Relaxed surfaces of Hf2Zr2Al3 (P6/mmm)

Miller indices refer to the conventional cell with roughly a = 5.4 Å, c = 5.4 Å. A slab's termination, or an adsorbate's site, needn't be the most stable one. Unless it was free, the lattice is the bulk crystal's, which may come from another functional.

A (0001) slab (6 Al, 4 Hf and 4 Zr atoms), relaxed in r2SCAN with the first 7 atoms held:
14
Lattice="5.3976 0 0 -2.6988 4.6745 0 0 0 24.323" pbc="T T F"
Zr 0 0 6.224
Hf 2.699 1.558 7.59
Hf 0 3.116 7.59
Zr 0 0 8.797
Al 2.699 0 10.206
Al -1.349 2.337 10.206
Al 1.349 2.337 10.206
Zr 0 0 11.609
Hf 2.699 1.558 12.835
Hf 0 3.116 12.835
Zr 0 0 14.324
Al 2.699 0 15.426
Al -1.349 2.337 15.426
Al 1.349 2.337 15.426

A (0001) slab with H added as an adsorbate (18 Al, 1 H, 12 Hf and 12 Zr atoms), relaxed in r2SCAN with the first 21 atoms held:
43
Lattice="0 9.3489 0 -8.0964 4.6745 0 0 0 24.323" pbc="T T F"
Al -4.048 2.337 6.351
Al -1.349 2.337 6.351
Al -5.398 4.674 6.351
Al 0 4.674 6.351
Al -6.747 7.012 6.351
Al -4.048 7.012 6.351
Al -1.349 7.012 6.351
Al -2.699 9.349 6.351
Al -6.747 11.686 6.351
Zr 0 0 7.473
Zr -2.699 4.674 7.473
Zr -5.398 9.349 7.473
Hf -2.699 1.558 8.933
Hf -5.398 3.116 8.933
Hf 0 3.116 8.933
Hf -5.398 6.233 8.933
Hf 0 6.233 8.933
Hf -2.699 7.791 8.933
Zr 0 0 10.206
Zr -2.699 4.674 10.206
Zr -5.398 9.349 10.206
Al -1.353 2.336 11.561
Al -5.397 4.67 11.561
Al -0.001 4.675 11.571
Al -6.749 7.009 11.561
Al -4.048 7.011 11.571
Al -1.348 7.013 11.578
Al -2.702 9.349 11.574
Al -6.746 11.684 11.574
Al -4.051 11.681 11.567
Zr -2.697 4.678 13.008
Zr -5.414 9.321 13.028
Zr -0.002 9.345 13.013
Hf -2.692 1.583 14.205
Hf -5.38 3.134 14.205
Hf -0.01 3.098 14.187
Hf -5.409 6.215 14.187
Hf -2.697 7.806 14.203
Hf -8.084 10.916 14.203
H -3.866 2.653 15.575
Zr -2.779 4.536 15.577
Zr -8.065 4.728 15.579
Zr -5.548 9.088 15.581

A (0001) slab with H added as an adsorbate (18 Al, 1 H, 12 Hf and 12 Zr atoms), relaxed in r2SCAN with the first 21 atoms held:
43
Lattice="0 9.3489 0 -8.0964 4.6745 0 0 0 24.323" pbc="T T F"
Al -4.048 2.337 6.351
Al -1.349 2.337 6.351
Al -5.398 4.674 6.351
Al 0 4.674 6.351
Al -6.747 7.012 6.351
Al -4.048 7.012 6.351
Al -1.349 7.012 6.351
Al -2.699 9.349 6.351
Al -6.747 11.686 6.351
Zr 0 0 7.473
Zr -2.699 4.674 7.473
Zr -5.398 9.349 7.473
Hf -2.699 1.558 8.933
Hf -5.398 3.116 8.933
Hf 0 3.116 8.933
Hf -5.398 6.233 8.933
Hf 0 6.233 8.933
Hf -2.699 7.791 8.933
Zr 0 0 10.206
Zr -2.699 4.674 10.206
Zr -5.398 9.349 10.206
Al -1.35 2.338 11.564
Al -5.396 4.674 11.564
Al -0.001 4.675 11.564
Al -6.747 7.012 11.554
Al -4.047 7.011 11.564
Al -1.348 7.014 11.575
Al -2.699 9.349 11.575
Al -6.747 11.686 11.575
Al -4.049 11.684 11.575
Zr -8.095 4.677 13.022
Zr -2.699 4.674 13.017
Zr -5.399 9.346 13.022
Hf -2.686 1.571 14.201
Hf -5.393 3.134 14.201
Hf -5.401 6.235 14.179
Hf -0.005 6.215 14.201
Hf -8.093 7.789 14.179
Hf -2.711 7.778 14.201
Zr -2.699 4.674 15.581
Zr -8.022 4.804 15.582
H -6.747 7.012 15.595
Zr -5.472 9.219 15.582
